Relaxed point defects in MgBeTe2 (I-42d)

Each is one defect in a periodic cell, named by the atoms that it adds and removes. Nearby atoms may have rearranged, and its site needn't be the most stable one. Unless it was free, the lattice is the bulk crystal's, which may come from another functional.

One Te vacancy (Be16Mg16Te31), relaxed in r2SCAN+rVV10:
63
Lattice="-12.2582 0 0 0 -12.2582 0 18.3873 18.3873 11.6842" pbc="T T T"
Mg -6.117 -6.132 0.005
Mg -0.052 -6.119 0.035
Be -3.028 -3.016 0.015
Mg -6.12 0.031 0.022
Mg 0.363 0.376 0.41
Te -1.726 -1.446 1.412
Te -7.966 -7.699 1.461
Te -1.726 -7.747 1.509
Te -4.29 -4.597 1.461
Te 1.787 -4.597 1.461
Te -7.966 -1.495 1.46
Te -4.299 1.532 1.461
Mg 0.363 2.688 2.511
Be -3.028 -6.178 2.906
Be 3.016 -6.153 2.924
Mg -6.117 -3.061 2.916
Mg -0.052 -3.075 2.886
Be -3.009 -0.002 2.924
Mg -6.12 3.034 2.899
Be 3.13 -0.189 3.104
Te -1.451 1.303 4.314
Te 1.475 4.748 4.263
Te -1.531 -4.892 4.382
Te 4.579 -4.879 4.351
Te 1.484 -1.304 4.417
Te -4.594 -1.238 4.379
Te 4.549 1.279 4.384
Te -4.612 4.855 4.358
Mg -3.069 -3.068 5.821
Mg -3.028 3.054 5.776
Be 0.002 6.054 5.796
Be 6.118 6.127 5.822
Be -0.035 0.031 5.851
Be 6.132 0.014 5.86
Mg 3.019 3.097 5.859
Mg 3.062 9.154 5.865
Te 1.251 1.53 7.327
Te 7.392 1.592 7.303
Te 4.853 4.612 7.3
Te 10.982 4.581 7.306
Te 1.263 7.602 7.303
Te 7.38 7.663 7.278
Te 4.853 10.729 7.302
Te 10.982 10.723 7.303
Mg 9.148 6.097 8.746
Be 12.261 9.18 8.745
Mg 9.191 12.298 8.74
Be 6.131 3.139 8.809
Be 12.247 3.067 8.783
Mg 3.101 6.14 8.829
Be 6.094 9.163 8.755
Mg 3.06 12.262 8.784
Te 13.775 4.339 10.247
Te 10.679 7.915 10.221
Te 13.793 10.431 10.226
Te 7.613 10.498 10.189
Te 4.598 14.085 10.223
Te 7.604 4.446 10.343
Te 4.678 7.891 10.291
Te 10.708 14.072 10.254
Be 9.259 9.383 11.501
Be 15.379 9.196 11.681
Be 9.145 15.347 11.681

Mn in place of one Be atom (Be11Mg12MnTe24, charge +3, atomic moments summing to 3.8 μB), relaxed in r2SCAN+rVV10:
48
Lattice="3.0645 -9.1936 -5.8421 3.0645 9.1936 -5.8421 9.1936 -3.0645 5.8421" pbc="T T T"
Mg 6.068 -3.12 -8.833
Te 7.723 -1.384 -7.429
Te 4.49 1.327 -7.444
Te 4.61 -4.891 -7.309
Be 6.127 -6.131 -5.811
Mg 9.183 -3.111 -5.778
Mn 6.126 0.011 -5.811
Be 12.264 -0.026 -5.82
Te 4.872 -7.697 -4.414
Te 7.382 -4.628 -4.35
Te 13.507 -4.586 -4.422
Te 10.974 -1.538 -4.407
Te 4.879 4.593 -4.414
Te 4.757 -1.696 -4.298
Te 7.477 1.671 -4.27
Mg 3.115 -6.103 -2.973
Be 12.191 -3.122 -2.966
Be 6.178 -9.161 -2.938
Mg 9.206 -6.164 -2.913
Mg 9.232 -0.026 -2.877
Mg 3.045 0.054 -2.903
Be 6.186 -3.131 -2.834
Be 6.115 3.162 -2.831
Te 10.715 -10.447 -1.482
Te 7.673 -7.953 -1.453
Te 10.702 -4.334 -1.478
Te 1.551 -1.8 -1.49
Te 4.599 1.825 -1.461
Te 10.715 1.836 -1.486
Te 4.575 -4.333 -1.437
Te 7.661 -1.803 -1.446
Te 7.677 4.366 -1.436
Mg 12.189 -6.195 -0.05
Mg 6.208 -6.094 -0.004
Be 9.213 -3.06 0.02
Be 3.06 -3.037 0.019
Mg 6.134 0.012 0.013
Mg 12.228 0.049 0.006
Be 9.19 3.057 0.02
Te 10.457 -1.504 1.436
Te 7.947 1.519 1.442
Te 10.429 -7.68 1.466
Te 7.966 -4.578 1.456
Te 4.331 -1.531 1.45
Be 9.203 -6.127 2.933
Mg 6.146 -3.066 2.921
Be 9.195 -0.008 2.949
Mg 9.185 -3.073 5.812

Mn in place of one Be atom (Be11Mg12MnTe24, charge +1, atomic moments summing to 3.8 μB), loosely relaxed in r2SCAN+rVV10:
48
Lattice="3.0645 -9.1936 -5.8421 3.0645 9.1936 -5.8421 9.1936 -3.0645 5.8421" pbc="T T T"
Mg 6.073 -3.12 -8.838
Te 7.736 -1.35 -7.492
Te 4.508 1.352 -7.487
Te 4.595 -4.87 -7.31
Be 6.125 -6.127 -5.852
Mg 9.152 -3.07 -5.808
Mn 6.128 0.003 -5.829
Mg 3.062 3.076 -5.818
Be 6.129 6.125 -5.825
Te 4.876 -7.672 -4.426
Te 7.368 -4.6 -4.372
Te 13.502 -4.591 -4.405
Te 10.948 -1.512 -4.421
Te 4.885 4.575 -4.385
Te 4.758 -1.67 -4.265
Te 7.5 1.648 -4.232
Be 6.19 -9.168 -2.995
Mg 3.111 -6.082 -3.001
Be 12.182 -3.091 -2.99
Mg 9.197 -6.137 -2.939
Mg 3.04 0.013 -2.867
Be 12.265 3.063 -2.901
Be 6.124 -3.141 -2.827
Mg 9.227 -0.026 -2.845
Be 6.123 3.138 -2.828
Te 10.728 -10.453 -1.467
Te 7.668 -7.929 -1.479
Te 10.71 -4.326 -1.478
Te 4.591 -4.381 -1.404
Te 1.536 -1.814 -1.438
Te 7.665 -1.828 -1.444
Te 4.607 1.811 -1.449
Te 10.734 1.813 -1.44
Te 7.668 4.374 -1.414
Be 9.192 -9.2 -0.016
Mg 12.213 -6.16 -0.032
Mg 6.192 -6.128 0.027
Be 9.209 -3.07 0.02
Mg 6.15 0.007 -0.012
Be 9.181 3.058 0.014
Mg 12.246 6.123 -0.014
Te 10.427 -7.655 1.447
Te 4.368 -1.541 1.43
Te 7.955 -4.588 1.482
Te 10.479 -1.535 1.462
Te 7.935 1.522 1.459
Mg 6.138 -3.06 2.929
Be 9.198 -0.008 2.919

Mn in place of one Be atom (Be11Mg12MnTe24, charge -1, atomic moments summing to 4 μB), loosely relaxed in r2SCAN+rVV10:
48
Lattice="3.0645 -9.1936 -5.8421 3.0645 9.1936 -5.8421 9.1936 -3.0645 5.8421" pbc="T T T"
Mg 6.124 -3.085 -8.85
Te 7.72 -1.329 -7.487
Te 4.494 1.339 -7.457
Te 4.608 -4.849 -7.316
Be 6.134 -6.118 -5.855
Mg 9.127 -3.022 -5.878
Mg 3.079 3.053 -5.864
Mg 15.31 -3.069 -5.828
Mn 6.117 0.002 -5.785
Mg 9.24 3.033 -5.807
Be 6.137 6.096 -5.844
Te 4.876 -7.658 -4.417
Te 7.394 -4.596 -4.379
Te 13.496 -4.586 -4.382
Te 10.929 -1.506 -4.433
Te 4.883 4.563 -4.391
Te 4.738 -1.684 -4.213
Te 7.52 1.64 -4.188
Be 6.169 -9.223 -3.009
Mg 3.057 -6.13 -2.987
Be 12.188 -3.032 -2.994
Mg 9.198 -6.122 -2.935
Be 6.113 -3.155 -2.853
Mg 3.042 0.007 -2.872
Mg 9.234 -0.022 -2.854
Be 6.154 3.132 -2.856
Be 12.256 3.059 -2.904
Te 10.732 -10.45 -1.456
Te 7.66 -7.932 -1.499
Te 10.725 -4.322 -1.468
Te 4.591 -4.421 -1.416
Te 1.522 -1.813 -1.424
Te 7.665 -1.834 -1.445
Te 4.611 1.818 -1.449
Te 10.739 1.813 -1.415
Te 7.664 4.384 -1.398
Be 9.173 -9.186 -0.022
Mg 12.233 -6.144 -0.018
Be 9.205 -3.07 0.016
Mg 6.158 0.002 -0.027
Be 9.191 3.075 0.003
Te 10.43 -7.65 1.444
Te 4.384 -1.557 1.411
Te 7.945 -4.592 1.482
Te 10.477 -1.53 1.469
Te 7.934 1.531 1.462
Mg 6.136 -3.064 2.93
Be 9.206 -0.001 2.918

Mn in place of one Be atom (Be11Mg12MnTe24, charge -3, atomic moments summing to 3.5 μB), loosely relaxed in r2SCAN+rVV10:
48
Lattice="3.0645 -9.1936 -5.8421 3.0645 9.1936 -5.8421 9.1936 -3.0645 5.8421" pbc="T T T"
Mg 6.12 -0.008 -11.644
Mg 6.129 -3.083 -8.825
Mg 6.137 3.011 -8.766
Te 7.713 -1.302 -7.492
Te 4.458 1.313 -7.45
Te 4.588 -4.848 -7.304
Be 6.123 -6.128 -5.856
Mg 9.076 -2.996 -5.884
Mg 9.186 3.007 -5.86
Mg 3.066 -3.055 -5.806
Mn 6.194 0.106 -5.801
Mg 3.089 3.031 -5.846
Be 6.13 6.102 -5.847
Te 4.893 -7.661 -4.399
Te 7.388 -4.597 -4.382
Te 13.484 -4.592 -4.372
Te 10.924 -1.516 -4.442
Te 4.875 4.572 -4.384
Te 4.829 -1.646 -4.266
Te 7.528 1.704 -4.161
Be 6.191 -9.225 -3.005
Mg 9.189 -6.122 -2.954
Be 12.15 -3.049 -2.99
Be 6.101 -3.147 -2.869
Mg 3.085 -0.024 -2.938
Mg 9.199 -0.024 -2.901
Be 12.256 3.053 -2.905
Be 6.141 3.154 -2.832
Te 7.687 -7.933 -1.497
Te 7.688 -1.849 -1.452
Te 4.592 1.824 -1.454
Te 10.728 -10.47 -1.44
Te 4.574 -4.389 -1.421
Te 10.715 -4.351 -1.444
Te 1.527 -1.796 -1.433
Te 10.741 1.791 -1.412
Te 7.664 4.405 -1.382
Mg 6.161 0.006 -0.074
Be 9.184 -9.186 -0.007
Be 9.203 -3.094 0.031
Be 9.192 3.065 0.002
Te 4.398 -1.537 1.388
Te 10.456 -7.666 1.471
Te 7.931 -4.622 1.477
Te 10.468 -1.536 1.481
Te 7.927 1.514 1.46
Mg 6.13 -3.075 2.902
Be 9.19 -0.012 2.922

Mn in place of one Be atom (Be11Mg12MnTe24, charge -2, atomic moments summing to 3.8 μB), loosely relaxed in r2SCAN+rVV10:
48
Lattice="3.0645 -9.1936 -5.8421 3.0645 9.1936 -5.8421 9.1936 -3.0645 5.8421" pbc="T T T"
Mg 6.122 -3.076 -8.828
Te 7.754 -1.333 -7.482
Te 4.46 1.352 -7.454
Te 4.597 -4.847 -7.306
Be 6.135 -6.122 -5.857
Mg 9.107 -3.02 -5.853
Mg 15.306 -3.072 -5.82
Mg 3.07 -3.049 -5.83
Mn 6.124 0.021 -5.834
Mg 3.075 3.046 -5.824
Mg 9.231 3.038 -5.811
Be 6.139 6.097 -5.837
Te 4.881 -7.655 -4.419
Te 7.39 -4.603 -4.374
Te 13.489 -4.589 -4.376
Te 10.929 -1.502 -4.437
Te 4.879 4.575 -4.376
Te 4.796 -1.661 -4.231
Te 7.507 1.655 -4.201
Be 6.183 -9.211 -3.025
Mg 3.052 -6.137 -2.989
Mg 9.202 -6.122 -2.952
Be 12.17 -3.039 -2.991
Be 6.093 -3.164 -2.864
Mg 3.071 -0.026 -2.912
Mg 9.2 -0.027 -2.88
Be 6.154 3.132 -2.853
Be 12.264 3.059 -2.9
Te 7.669 -7.924 -1.499
Te 10.723 -4.333 -1.455
Te 4.604 1.813 -1.454
Te 10.728 -10.457 -1.448
Te 4.578 -4.421 -1.408
Te 1.523 -1.807 -1.415
Te 7.665 -1.846 -1.446
Te 10.743 1.793 -1.418
Te 7.663 4.391 -1.392
Be 9.181 -9.18 -0.02
Be 9.206 -3.076 0.019
Mg 6.158 0.005 -0.049
Be 9.193 3.065 0.002
Te 10.441 -7.639 1.442
Te 4.392 -1.544 1.404
Te 7.949 -4.599 1.486
Te 10.468 -1.539 1.487
Te 7.933 1.519 1.462
Mg 6.135 -3.07 2.914
Be 9.198 -0.004 2.922

Mn in place of one Be atom (Be11Mg12MnTe24, atomic moments summing to 4.4 μB), relaxed in r2SCAN+rVV10:
48
Lattice="3.0645 -9.1936 -5.8421 3.0645 9.1936 -5.8421 9.1936 -3.0645 5.8421" pbc="T T T"
Mg 6.107 -3.098 -8.822
Te 7.774 -1.371 -7.47
Te 4.458 1.378 -7.44
Te 4.595 -4.86 -7.307
Be 6.124 -6.128 -5.849
Mg 9.161 -3.079 -5.834
Mg 15.309 -3.072 -5.837
Mn 6.126 -0.006 -5.839
Be 6.139 6.111 -5.842
Te 4.872 -7.672 -4.406
Te 7.377 -4.605 -4.372
Te 13.501 -4.584 -4.376
Te 10.935 -1.513 -4.431
Te 4.883 4.581 -4.387
Te 4.74 -1.671 -4.238
Te 7.512 1.64 -4.219
Be 6.197 -9.206 -3.004
Mg 3.073 -6.112 -2.976
Be 12.177 -3.049 -2.985
Mg 9.197 -6.129 -2.937
Be 6.112 -3.142 -2.854
Mg 3.036 0.009 -2.866
Mg 9.235 -0.015 -2.853
Be 6.142 3.128 -2.857
Be 12.265 3.061 -2.912
Te 10.728 -10.457 -1.461
Te 7.668 -7.932 -1.49
Te 10.716 -4.325 -1.473
Te 7.668 -1.829 -1.456
Te 4.604 1.817 -1.454
Te 4.594 -4.401 -1.414
Te 1.524 -1.813 -1.43
Te 10.737 1.823 -1.429
Te 7.673 4.37 -1.416
Be 9.182 -9.195 -0.021
Mg 6.185 -6.143 0.025
Mg 12.218 -6.149 -0.022
Be 9.204 -3.069 0.01
Mg 6.161 0.009 -0.036
Mg 12.243 0.026 0.023
Be 9.192 3.073 0.009
Te 10.436 -7.659 1.443
Te 4.388 -1.541 1.403
Te 7.951 -4.589 1.478
Te 10.469 -1.535 1.472
Te 7.933 1.53 1.457
Mg 6.136 -3.063 2.922
Be 9.194 -0.003 2.919

Mn in place of one Be atom (Be11Mg12MnTe24, charge +2, atomic moments summing to 3.1 μB), relaxed in r2SCAN+rVV10:
48
Lattice="3.0645 -9.1936 -5.8421 3.0645 9.1936 -5.8421 9.1936 -3.0645 5.8421" pbc="T T T"
Mg 6.067 -3.121 -8.824
Te 7.733 -1.382 -7.429
Te 4.484 1.333 -7.441
Te 4.6 -4.893 -7.308
Be 6.121 -6.134 -5.842
Mg 9.189 -3.112 -5.78
Mn 6.124 0.008 -5.82
Be 12.27 -0.026 -5.847
Te 4.871 -7.691 -4.403
Te 7.378 -4.629 -4.358
Te 13.515 -4.596 -4.409
Te 10.967 -1.527 -4.405
Te 4.88 4.595 -4.404
Te 4.748 -1.688 -4.303
Te 7.481 1.663 -4.271
Be 6.189 -9.154 -2.96
Mg 3.116 -6.1 -2.975
Be 12.19 -3.124 -2.982
Mg 9.202 -6.162 -2.924
Mg 9.234 -0.023 -2.869
Mg 3.039 0.052 -2.896
Be 6.182 -3.13 -2.845
Be 6.111 3.164 -2.839
Te 10.732 -10.457 -1.467
Te 10.698 -4.335 -1.479
Te 1.547 -1.803 -1.476
Te 4.613 1.808 -1.454
Te 10.721 1.832 -1.471
Te 7.666 -7.94 -1.447
Te 4.581 -4.337 -1.428
Te 7.651 -1.798 -1.444
Te 7.675 4.36 -1.425
Mg 12.184 -6.201 -0.062
Mg 6.214 -6.09 0.001
Be 9.214 -3.056 0.004
Be 3.057 -3.031 0.007
Mg 6.135 0.018 0.022
Mg 12.226 0.051 0.018
Be 9.183 3.057 0.013
Te 10.468 -1.519 1.444
Te 10.428 -7.682 1.468
Te 7.964 -4.569 1.466
Te 4.344 -1.545 1.462
Te 7.942 1.526 1.461
Be 9.204 -6.125 2.922
Mg 6.144 -3.061 2.934
Be 9.19 -0.007 2.918
Mg 9.186 -3.072 5.817

One interstitial Li atom (Be24LiMg24Te48, charge +1), relaxed in r2SCAN+rVV10:
97
Lattice="-9.1936 -9.1936 -5.8421 9.1936 -9.1936 -5.8421 6.1291 -6.1291 11.6842" pbc="T T T"
Te 1.797 -16.862 -10.231
Mg -0.011 -15.333 -8.777
Te -4.617 -13.538 -7.289
Te 1.523 -13.53 -7.324
Te 1.621 -19.577 -7.208
Mg 3.019 -15.363 -5.893
Be -0.015 -12.283 -5.857
Be 6.059 -12.234 -5.887
Mg -3.085 -9.215 -5.85
Be -0.01 -18.366 -5.808
Te 4.893 -19.894 -4.37
Te 1.257 -16.845 -4.359
Te -1.274 -13.802 -4.386
Te 4.797 -13.798 -4.386
Li 7.612 -13.808 -4.385
Te -4.883 -10.753 -4.38
Te 1.256 -10.754 -4.409
Te 7.421 -10.786 -4.371
Te -1.272 -7.678 -4.399
Te 4.894 -7.707 -4.398
Be -0.015 -9.233 -2.963
Mg -3.079 -6.145 -2.968
Mg 3.111 -6.133 -2.972
Mg 3.05 -18.406 -2.921
Be 6.059 -15.362 -2.885
Be -0.017 -15.318 -2.91
Mg -3.067 -12.269 -2.923
Mg 3.019 -12.236 -2.876
Be -6.104 -9.179 -2.938
Be 6.14 -9.224 -2.909
Mg 9.311 -12.138 -2.758
Te 1.618 -8.021 -1.565
Te 4.605 -22.72 -1.467
Te -1.544 -16.595 -1.462
Te 7.652 -14.039 -1.477
Te -1.531 -10.463 -1.465
Te 4.617 -10.484 -1.453
Te -4.579 -7.923 -1.476
Te 7.665 -7.945 -1.463
Te -1.539 -4.359 -1.452
Te 4.581 -16.612 -1.44
Te 1.517 -14.066 -1.447
Mg 0.121 -6.261 -0.176
Mg 6.126 -18.415 0.015
Be 3.046 -15.327 0.015
Be 9.2 -15.335 -0.01
Mg -6.081 -12.271 0.041
Mg -0.014 -12.266 0.011
Mg 6.115 -12.257 0.046
Be -3.055 -9.182 -0.018
Be 3.088 -9.226 0.007
Mg 6.127 -6.143 -0.005
Be 3.028 -3.08 0.003
Te 10.45 -13.788 1.446
Te -1.772 -7.615 1.439
Te 4.311 -19.931 1.464
Te 1.786 -16.868 1.462
Te 7.917 -16.845 1.451
Te -1.814 -13.803 1.451
Te 4.318 -13.805 1.472
Te 1.793 -10.731 1.458
Te 7.928 -10.724 1.471
Te 4.308 -7.655 1.452
Te 1.696 -4.605 1.458
Be 3.044 -18.398 2.928
Be 9.179 -18.392 2.901
Mg -0.007 -15.323 2.911
Mg 6.114 -15.335 2.937
Mg 12.266 -15.312 2.9
Be -3.053 -12.264 2.917
Be 3.055 -12.264 2.926
Be 9.193 -12.262 2.925
Mg 0.008 -9.203 2.928
Mg 6.112 -9.19 2.921
Be 3.03 -6.131 2.911
Te 4.582 -17.142 4.382
Te 10.712 -17.107 4.352
Te 1.524 -13.531 4.379
Te 7.658 -13.525 4.376
Te -1.531 -10.998 4.376
Te 4.592 -11.001 4.378
Te 10.722 -11.008 4.391
Te 1.526 -7.4 4.379
Te 4.579 -4.874 4.367
Mg -3.055 -15.327 5.826
Mg 9.178 -15.321 5.84
Be -0.001 -12.263 5.834
Be 6.123 -12.266 5.835
Be 12.264 -12.275 5.837
Mg 3.062 -9.203 5.83
Mg 9.18 -9.2 5.842
Be 6.115 -6.144 5.834
Te 1.257 -10.723 7.291
Te 7.385 -10.743 7.31
Te 4.854 -7.68 7.301
Be 6.138 -9.192 8.762
Te 7.658 -7.935 10.218

One interstitial Zn atom (Be24Mg24Te48Zn, charge +2), relaxed in r2SCAN+rVV10:
97
Lattice="-9.1936 -9.1936 -5.8421 9.1936 -9.1936 -5.8421 6.1291 -6.1291 11.6842" pbc="T T T"
Te 1.758 -16.821 -10.273
Mg -0.039 -15.316 -8.77
Te 1.551 -19.618 -7.302
Te -4.598 -13.522 -7.309
Te 1.513 -13.509 -7.329
Be -6.121 -12.263 -5.865
Be -0.028 -12.258 -5.858
Mg 2.916 -15.308 -5.813
Be 6.117 -12.178 -5.824
Te 4.842 -19.916 -4.392
Te 1.232 -16.879 -4.353
Te -1.275 -13.785 -4.393
Te -4.858 -10.705 -4.413
Te 1.242 -10.707 -4.421
Te 7.412 -10.719 -4.379
Te -1.248 -7.686 -4.439
Te 4.87 -7.671 -4.397
Te 4.82 -13.76 -4.31
Mg -3.071 -6.122 -3.168
Be -6.274 -9.254 -3.086
Mg 3.052 -18.398 -2.908
Be -0.036 -15.318 -2.923
Mg -3.076 -12.263 -2.934
Mg 9.203 -12.241 -2.904
Be -0.008 -9.191 -2.938
Be 6.129 -9.182 -2.933
Mg 3.093 -6.133 -2.934
Be 6.126 -15.319 -2.793
Mg 2.917 -12.163 -2.823
Te 4.586 -22.703 -1.482
Te -1.547 -16.591 -1.467
Te 1.505 -14.076 -1.455
Te -1.535 -10.456 -1.478
Te 4.616 -10.466 -1.476
Te -4.588 -7.882 -1.457
Te 1.547 -7.943 -1.495
Te 7.653 -7.929 -1.468
Te 4.582 -16.603 -1.438
Te 7.673 -14.036 -1.438
Te -1.547 -4.371 -1.448
Zn -3.077 -6.122 -0.176
Mg 0.011 -18.382 -0.033
Mg 6.126 -18.391 0.025
Be 3.049 -15.321 0.013
Be 9.197 -15.323 0.012
Mg -0.026 -12.274 0
Mg 6.118 -12.256 0.026
Be -3.056 -9.269 0.007
Be 3.081 -9.193 -0.018
Be 9.169 -9.187 -0.007
Mg 0.143 -6.143 0.024
Mg 6.123 -6.128 -0.007
Te 4.31 -19.92 1.448
Te 10.466 -13.79 1.447
Te 1.818 -10.75 1.411
Te 7.932 -10.73 1.448
Te 4.327 -7.666 1.445
Te 1.785 -16.858 1.452
Te 7.929 -16.848 1.46
Te -1.816 -13.797 1.454
Te 4.323 -13.804 1.455
Te -1.766 -7.682 1.525
Te 1.824 -4.56 1.486
Be 3.051 -18.39 2.904
Be 9.185 -18.375 2.914
Mg -0.012 -15.326 2.9
Mg 6.123 -15.326 2.913
Mg 12.256 -15.315 2.916
Be -3.078 -12.264 2.896
Be 3.065 -12.271 2.902
Be 9.199 -12.258 2.904
Mg 6.131 -9.195 2.9
Be 3.088 -6.13 2.909
Mg 0.135 -9.287 3.001
Te 7.665 -13.524 4.35
Te 4.588 -17.133 4.355
Te 10.724 -17.123 4.376
Te 1.513 -13.518 4.354
Te -1.564 -10.98 4.354
Te 4.591 -10.998 4.352
Te 10.722 -11.005 4.372
Te 1.541 -7.366 4.373
Te 4.602 -4.87 4.374
Mg 3.062 -15.321 5.777
Mg 9.192 -15.305 5.825
Be 6.133 -12.261 5.789
Be 12.25 -12.259 5.832
Be -0.015 -12.248 5.791
Mg 3.074 -9.188 5.796
Be 6.131 -6.13 5.83
Mg 3.065 -3.078 5.821
Te 1.229 -10.688 7.245
Te 7.418 -10.757 7.262
Te 4.849 -7.671 7.289
Be 6.266 -9.129 8.606
Te 7.645 -7.945 10.214
Mg 6.103 -6.121 11.639

One interstitial Zn atom (Be24Mg24Te48Zn), relaxed in r2SCAN+rVV10:
97
Lattice="-9.1936 -9.1936 -5.8421 9.1936 -9.1936 -5.8421 6.1291 -6.1291 11.6842" pbc="T T T"
Te 1.798 -16.857 -10.214
Mg -0.006 -15.327 -8.762
Te 1.537 -19.649 -7.296
Te -4.573 -13.524 -7.316
Te 1.531 -13.533 -7.295
Mg 3.03 -15.367 -5.869
Be 6.144 -12.242 -5.863
Be 0 -12.26 -5.84
Be -6.069 -12.246 -5.847
Mg -9.177 -9.198 -5.844
Te 4.847 -19.94 -4.386
Te 1.259 -16.864 -4.366
Te -1.261 -13.788 -4.377
Te 4.778 -13.791 -4.37
Zn 7.626 -13.797 -4.372
Te -4.838 -10.698 -4.387
Te 1.26 -10.717 -4.386
Te 7.39 -10.671 -4.355
Te -1.248 -7.667 -4.391
Te 4.852 -7.642 -4.377
Mg -3.088 -6.157 -2.978
Mg 3.07 -18.393 -2.917
Be 0.001 -15.317 -2.914
Be 6.137 -15.342 -2.874
Mg -3.065 -12.257 -2.927
Mg 9.244 -12.308 -2.906
Mg 3.024 -12.216 -2.875
Be -6.125 -9.195 -2.919
Be 0.002 -9.191 -2.917
Be 6.116 -9.15 -2.908
Mg 3.06 -6.115 -2.917
Te -1.556 -4.326 -1.597
Te 4.61 -22.721 -1.451
Te -1.523 -16.579 -1.451
Te -1.529 -10.465 -1.464
Te 4.606 -10.449 -1.451
Te -4.586 -7.937 -1.463
Te 1.538 -7.926 -1.458
Te 4.584 -16.597 -1.433
Te 1.526 -14.052 -1.446
Te 7.661 -7.92 -1.443
Te 7.636 -14.06 -1.31
Be 3.072 -21.455 0.002
Mg 0.015 -18.383 -0.004
Mg 6.138 -18.391 0.01
Be -3.046 -15.303 0.006
Be 3.054 -15.317 0.018
Mg -0.004 -12.248 0.015
Be -3.081 -9.234 -0.002
Be 3.069 -9.19 0.006
Be 9.193 -9.195 0.008
Mg 0.051 -6.084 -0.004
Mg 6.126 -6.124 0.015
Be 9.213 -15.346 0.058
Mg 6.098 -12.228 0.072
Te 4.336 -19.924 1.457
Te 1.801 -16.856 1.471
Te 7.934 -16.876 1.486
Te -1.788 -13.786 1.477
Te 4.305 -13.789 1.488
Te 10.472 -13.799 1.488
Te 1.8 -10.717 1.465
Te 7.943 -10.719 1.484
Te -1.805 -7.718 1.452
Te 4.352 -7.684 1.471
Te 1.939 -4.595 1.464
Be 3.079 -18.39 2.915
Be 9.193 -18.404 2.933
Mg -0.002 -15.332 2.936
Mg 6.134 -15.318 2.917
Mg 12.278 -15.327 2.932
Be -3.065 -12.257 2.925
Be 3.046 -12.252 2.938
Be 9.204 -12.261 2.934
Mg 0.014 -9.191 2.938
Mg 6.143 -9.198 2.946
Be 3.122 -6.139 2.934
Te 4.606 -17.124 4.376
Te 10.717 -17.115 4.379
Te 1.519 -13.521 4.392
Te 7.662 -13.521 4.38
Te -1.534 -10.988 4.377
Te 4.588 -10.991 4.391
Te 10.736 -10.995 4.387
Te 1.538 -7.378 4.384
Te 4.621 -4.859 4.394
Mg 3.08 -15.314 5.828
Mg 9.196 -15.315 5.844
Be -0.019 -12.259 5.843
Be 6.132 -12.254 5.837
Mg 3.056 -3.08 5.841
Mg 3.061 -9.187 5.851
Te 1.246 -10.726 7.291
Te 7.406 -10.722 7.284
Te 4.876 -7.64 7.283
Be 6.149 -9.172 8.714
Te 7.663 -7.948 10.233

One interstitial Zn atom (Be24Mg24Te48Zn, charge +1, atomic moments summing to 0.5 μB), relaxed in r2SCAN+rVV10:
97
Lattice="-9.1936 -9.1936 -5.8421 9.1936 -9.1936 -5.8421 6.1291 -6.1291 11.6842" pbc="T T T"
Te 1.788 -16.854 -10.224
Mg -0.02 -15.326 -8.773
Te 1.569 -19.614 -7.257
Te -4.603 -13.533 -7.305
Te 1.515 -13.526 -7.31
Mg 2.998 -15.384 -5.906
Be -6.117 -12.255 -5.85
Be 6.068 -12.215 -5.894
Be -0.023 -12.271 -5.847
Te 4.862 -19.908 -4.376
Te 1.249 -16.855 -4.362
Te -1.28 -13.795 -4.381
Te 4.76 -13.792 -4.38
Zn 7.55 -13.797 -4.381
Te -4.867 -10.729 -4.383
Te 1.244 -10.734 -4.396
Te 7.393 -10.736 -4.373
Te -1.273 -7.673 -4.397
Te 4.868 -7.684 -4.387
Mg -3.103 -6.165 -2.982
Mg 3.041 -18.406 -2.917
Be 6.064 -15.373 -2.863
Be -0.024 -15.32 -2.913
Mg -3.075 -12.266 -2.921
Mg 2.993 -12.205 -2.851
Be -6.127 -9.19 -2.938
Be -0.022 -9.211 -2.94
Be 6.115 -9.188 -2.898
Mg 3.081 -6.127 -2.947
Mg 9.287 -12.223 -2.845
Te 4.596 -22.719 -1.46
Te -1.544 -16.59 -1.455
Te -1.541 -10.464 -1.462
Te 1.567 -7.974 -1.512
Te -4.595 -7.938 -1.474
Te 7.658 -7.935 -1.457
Te -1.561 -4.344 -1.51
Te 4.562 -16.614 -1.427
Te 1.509 -14.063 -1.448
Te 7.631 -14.051 -1.41
Te 4.599 -10.457 -1.446
Mg 0.091 -6.177 -0.076
Mg 6.123 -18.409 0.017
Be 3.034 -15.321 0.021
Be 9.211 -15.349 0.02
Mg -6.114 -12.268 0.02
Mg -0.023 -12.262 0.015
Be -3.083 -9.209 -0.02
Be 3.064 -9.204 0.015
Be 9.178 -9.185 0.02
Mg 6.12 -6.134 0.003
Mg 6.089 -12.23 0.067
Te 4.311 -19.927 1.459
Te 1.781 -16.863 1.467
Te 7.913 -16.855 1.463
Te -1.813 -13.798 1.466
Te 4.306 -13.802 1.479
Te 10.449 -13.79 1.461
Te 1.786 -10.729 1.462
Te 7.927 -10.723 1.476
Te -1.804 -7.66 1.458
Te 4.326 -7.669 1.463
Te 1.822 -4.602 1.46
Be 3.051 -18.393 2.92
Be 9.172 -18.398 2.911
Mg -0.011 -15.323 2.921
Mg 6.112 -15.329 2.935
Mg 12.264 -15.312 2.908
Be -3.068 -12.261 2.919
Be 3.046 -12.259 2.932
Be 9.188 -12.261 2.93
Mg 0.014 -9.208 2.946
Mg 6.12 -9.196 2.935
Be 3.077 -6.142 2.931
Te 4.581 -17.136 4.381
Te 10.694 -17.099 4.354
Te 1.516 -13.525 4.384
Te 7.648 -13.52 4.377
Te -1.543 -10.995 4.378
Te 4.583 -10.997 4.383
Te 10.716 -11.006 4.394
Te 1.529 -7.394 4.382
Te 4.592 -4.868 4.389
Mg -3.048 -15.317 5.821
Mg 3.051 -15.331 5.829
Mg 9.168 -15.312 5.845
Be -0.013 -12.261 5.837
Be 6.116 -12.26 5.837
Be 12.255 -12.27 5.843
Mg 3.06 -9.198 5.84
Mg 9.181 -9.196 5.843
Be 6.124 -6.132 5.845
Te 1.246 -10.719 7.289
Te 7.383 -10.735 7.302
Te 4.858 -7.667 7.302
Be 6.148 -9.176 8.745
Te 7.657 -7.939 10.228
